Relaxed structures: Pbam PbZrO3(100) on Pm-3m SrTiO3(100)

1 cell of PbZrO3(100) on 6 of SrTiO3(100), with [001] along [010]; the film is strained by −0.8% and −4.8% in the plane and +2.5% along its normal. The learned potential PET-MAD placed the film on the substrate, for up to three pairs of terminations. DFT then relaxed up to 6 Å on each side of the interface, with the rest of the substrate held and the rest of the film rigid, and the same atoms of each slab alone.

The interface (O174Pb28Sr30Ti30Zr28), relaxed in r2SCAN+rVV10:
290
Lattice="7.804 0 0 0 11.7059 0 0 0 56" pbc="T T F"
O 1.989 0.035 7.355
O 5.891 0.035 7.355
Ti 1.89 1.905 7.449
Ti 5.792 1.905 7.449
O 0.046 1.98 7.361
O 3.948 1.98 7.361
O 1.989 3.937 7.355
O 5.891 3.937 7.355
Ti 1.89 5.806 7.449
Ti 5.792 5.806 7.449
O 0.046 5.881 7.361
O 3.948 5.881 7.361
O 1.989 7.839 7.355
O 5.891 7.839 7.355
Ti 1.89 9.708 7.449
Ti 5.792 9.708 7.449
O 0.046 9.783 7.361
O 3.948 9.783 7.361
Sr 3.867 3.886 9.189
Sr 7.769 3.886 9.189
Sr 3.867 7.787 9.189
Sr 7.769 7.787 9.189
Sr 3.867 11.69 9.189
Sr 7.769 11.69 9.189
O 1.97 1.957 9.29
O 5.872 1.957 9.29
O 1.97 5.859 9.29
O 5.872 5.859 9.29
O 1.97 9.761 9.29
O 5.872 9.761 9.29
O 1.979 0.001 11.241
O 5.881 0.001 11.241
O 0.022 1.952 11.24
O 3.924 1.952 11.24
O 1.979 3.902 11.241
O 5.881 3.902 11.241
O 0.022 5.854 11.24
O 3.924 5.854 11.24
O 1.979 7.804 11.241
O 5.881 7.804 11.241
O 0.022 9.756 11.24
O 3.924 9.756 11.24
Ti 1.908 1.948 11.257
Ti 5.81 1.948 11.257
Ti 1.908 5.85 11.257
Ti 5.81 5.85 11.257
Ti 1.908 9.752 11.257
Ti 5.81 9.752 11.257
Sr 0 0 13.179
Sr 3.902 0 13.179
O 1.951 1.951 13.179
O 5.853 1.951 13.179
Sr 0 3.902 13.179
Sr 3.902 3.902 13.179
O 1.951 5.853 13.179
O 5.853 5.853 13.179
Sr 0 7.804 13.179
Sr 3.902 7.804 13.179
O 1.951 9.755 13.179
O 5.853 9.755 13.179
O 1.951 0 15.13
O 5.853 0 15.13
O 0 1.951 15.13
Ti 1.951 1.951 15.13
O 3.902 1.951 15.13
Ti 5.853 1.951 15.13
O 1.951 3.902 15.13
O 5.853 3.902 15.13
O 0 5.853 15.13
Ti 1.951 5.853 15.13
O 3.902 5.853 15.13
Ti 5.853 5.853 15.13
O 1.951 7.804 15.13
O 5.853 7.804 15.13
O 0 9.755 15.13
Ti 1.951 9.755 15.13
O 3.902 9.755 15.13
Ti 5.853 9.755 15.13
Sr 0 0 17.081
Sr 3.902 0 17.081
O 1.951 1.951 17.081
O 5.853 1.951 17.081
Sr 0 3.902 17.081
Sr 3.902 3.902 17.081
O 1.951 5.853 17.081
O 5.853 5.853 17.081
Sr 0 7.804 17.081
Sr 3.902 7.804 17.081
O 1.951 9.755 17.081
O 5.853 9.755 17.081
O 1.951 0 19.032
O 5.853 0 19.032
O 0 1.951 19.032
Ti 1.951 1.951 19.032
O 3.902 1.951 19.032
Ti 5.853 1.951 19.032
O 1.951 3.902 19.032
O 5.853 3.902 19.032
O 0 5.853 19.032
Ti 1.951 5.853 19.032
O 3.902 5.853 19.032
Ti 5.853 5.853 19.032
O 1.951 7.804 19.032
O 5.853 7.804 19.032
O 0 9.755 19.032
Ti 1.951 9.755 19.032
O 3.902 9.755 19.032
Ti 5.853 9.755 19.032
Sr 3.902 3.947 20.931
Sr 7.803 3.954 20.933
Sr 3.901 7.819 20.945
Sr 7.803 7.818 20.946
Sr 7.802 11.655 20.945
O 2.007 1.934 21.005
O 5.8 1.928 21.005
O 1.938 5.828 20.958
O 5.87 5.831 20.956
O 1.955 9.781 20.964
O 5.848 9.785 20.966
Sr 3.901 11.663 20.95
O 0.002 1.931 22.852
Ti 1.94 1.937 22.917
Ti 5.858 1.939 22.92
O 1.97 3.874 22.937
O 5.836 3.875 22.925
O 0.003 5.869 22.921
O 3.904 5.883 22.856
O 1.939 7.811 22.909
O 5.867 7.812 22.908
O 3.902 9.746 22.936
O 7.803 9.78 22.916
O 1.966 0.015 22.973
O 5.84 0.016 22.986
Ti 1.956 5.895 22.976
Ti 5.846 5.896 22.975
Ti 1.956 9.771 23.004
Ti 5.84 9.77 23.006
O 3.904 1.93 23.079
Sr 3.907 3.937 24.603
Sr 7.799 3.884 24.576
Sr 7.798 7.859 24.718
O 5.801 5.848 24.839
O 2.019 5.856 24.846
Sr 3.895 7.857 24.759
Sr 7.8 11.676 24.755
Sr 3.897 0.07 24.861
O 1.928 9.728 24.86
O 5.873 9.721 24.866
O 1.767 1.904 24.992
O 6.043 1.932 24.988
O 3.911 2.206 26.545
O 0.006 2.991 26.864
Zr 1.949 2.359 27.114
Zr 5.869 2.362 27.125
Pb 0.094 5.553 27.455
Pb 3.903 5.637 27.561
O 2.331 4.049 28.111
O 5.495 4.023 28.182
O 6.1 0.868 28.348
O 1.708 0.963 28.441
O 6.212 6.712 28.518
O 1.73 6.726 28.55
O 2.354 9.714 28.614
O 5.652 9.543 28.831
Pb 7.542 8.359 29.572
O 0.038 4.809 29.657
Pb 3.781 8.46 29.698
O 3.928 5.558 29.816
Zr 1.97 11.181 29.825
Zr 5.854 11.222 29.858
Zr 1.923 5.421 30.149
Zr 5.926 5.376 30.118
Pb 3.921 2.516 30.281
O 0.013 10.802 30.263
O 3.917 11.647 30.331
Pb 0.059 2.338 30.371
O 2.163 3.723 31.302
O 5.681 3.763 31.344
O 6.22 0.943 31.533
O 6.213 6.834 31.483
O 1.623 0.93 31.551
O 1.699 6.735 31.616
O 2.335 9.743 31.566
O 5.577 9.822 31.667
O 3.927 2.109 32.636
Pb 0.001 11.247 32.683
Pb 3.912 11.165 32.692
O 0.025 2.838 32.812
Zr 1.976 8.264 32.939
Zr 5.877 8.264 32.94
Zr 1.977 2.412 33.108
Zr 5.877 2.411 33.108
O 0.025 8.691 33.245
Pb 3.928 5.294 33.277
Pb 0.025 5.386 33.327
O 3.927 7.875 33.365
O 2.25 3.978 34.389
O 5.605 3.979 34.388
O 1.768 0.957 34.532
O 6.083 0.957 34.532
O 1.611 6.809 34.531
O 6.244 6.809 34.531
O 2.252 9.644 34.67
O 5.603 9.646 34.668
O 3.927 5.742 35.697
Pb 0.027 8.233 35.736
O 0.025 4.927 35.815
Pb 3.926 8.328 35.782
Zr 1.977 11.207 35.955
Zr 5.877 11.206 35.956
Zr 1.977 5.353 36.12
Zr 5.878 5.355 36.12
Pb 0.024 2.378 36.339
Pb 3.926 2.471 36.294
O 0.025 10.781 36.253
O 3.927 11.596 36.384
O 2.247 3.788 37.403
O 5.607 3.789 37.404
O 1.611 0.959 37.543
O 6.243 0.958 37.544
O 1.767 6.809 37.545
O 6.09 6.807 37.548
O 2.247 9.829 37.686
O 5.605 9.827 37.685
O 3.926 2.024 38.706
Pb 0.025 11.239 38.749
O 0.025 2.838 38.841
Pb 3.928 11.144 38.799
Zr 1.976 8.264 38.968
Zr 5.877 8.264 38.969
Zr 1.977 2.412 39.137
Zr 5.877 2.411 39.138
Pb 3.928 5.294 39.306
O 0.025 8.691 39.274
Pb 0.025 5.386 39.356
O 3.927 7.875 39.394
O 2.25 3.978 40.418
O 5.605 3.979 40.417
O 1.768 0.957 40.561
O 6.083 0.957 40.561
O 1.611 6.809 40.56
O 6.244 6.809 40.56
O 2.252 9.644 40.699
O 5.603 9.646 40.697
O 3.927 5.742 41.726
O 0.025 4.927 41.844
Pb 0.027 8.233 41.765
Pb 3.926 8.328 41.811
Zr 1.977 11.207 41.985
Zr 5.877 11.206 41.985
Zr 1.977 5.353 42.15
Zr 5.878 5.355 42.15
Pb 3.926 2.471 42.324
O 0.025 10.781 42.282
Pb 0.024 2.378 42.368
O 3.927 11.596 42.413
O 2.303 3.821 43.429
O 5.557 3.813 43.42
O 1.603 0.977 43.524
O 6.249 0.977 43.525
O 1.751 6.835 43.561
O 6.11 6.828 43.573
O 2.203 9.861 43.747
O 5.65 9.857 43.744
O 3.925 2.003 44.683
Pb 0.029 11.288 44.716
O 0.022 2.853 44.806
Pb 3.926 11.157 44.78
Zr 1.929 8.215 44.98
Zr 5.923 8.219 44.987
Zr 1.994 2.475 45.166
Zr 5.855 2.465 45.162
O 0.028 8.815 45.386
O 3.928 8.163 45.458
Pb 3.908 5.238 45.579
Pb 7.785 5.229 45.754
O 5.666 4.037 46.332
O 2.21 4.018 46.356
O 1.861 0.938 46.531
O 5.983 0.935 46.531
O 6.233 6.972 46.643
O 1.666 6.998 46.661
O 2.2 9.696 46.995
O 5.654 9.679 46.991
Pb 0.027 8.139 47.728
Pb 3.892 8.244 47.699
Zr 1.988 11.373 47.957
Zr 5.864 11.357 47.95
O 0.025 11.227 48.603
O 3.929 11.419 48.672
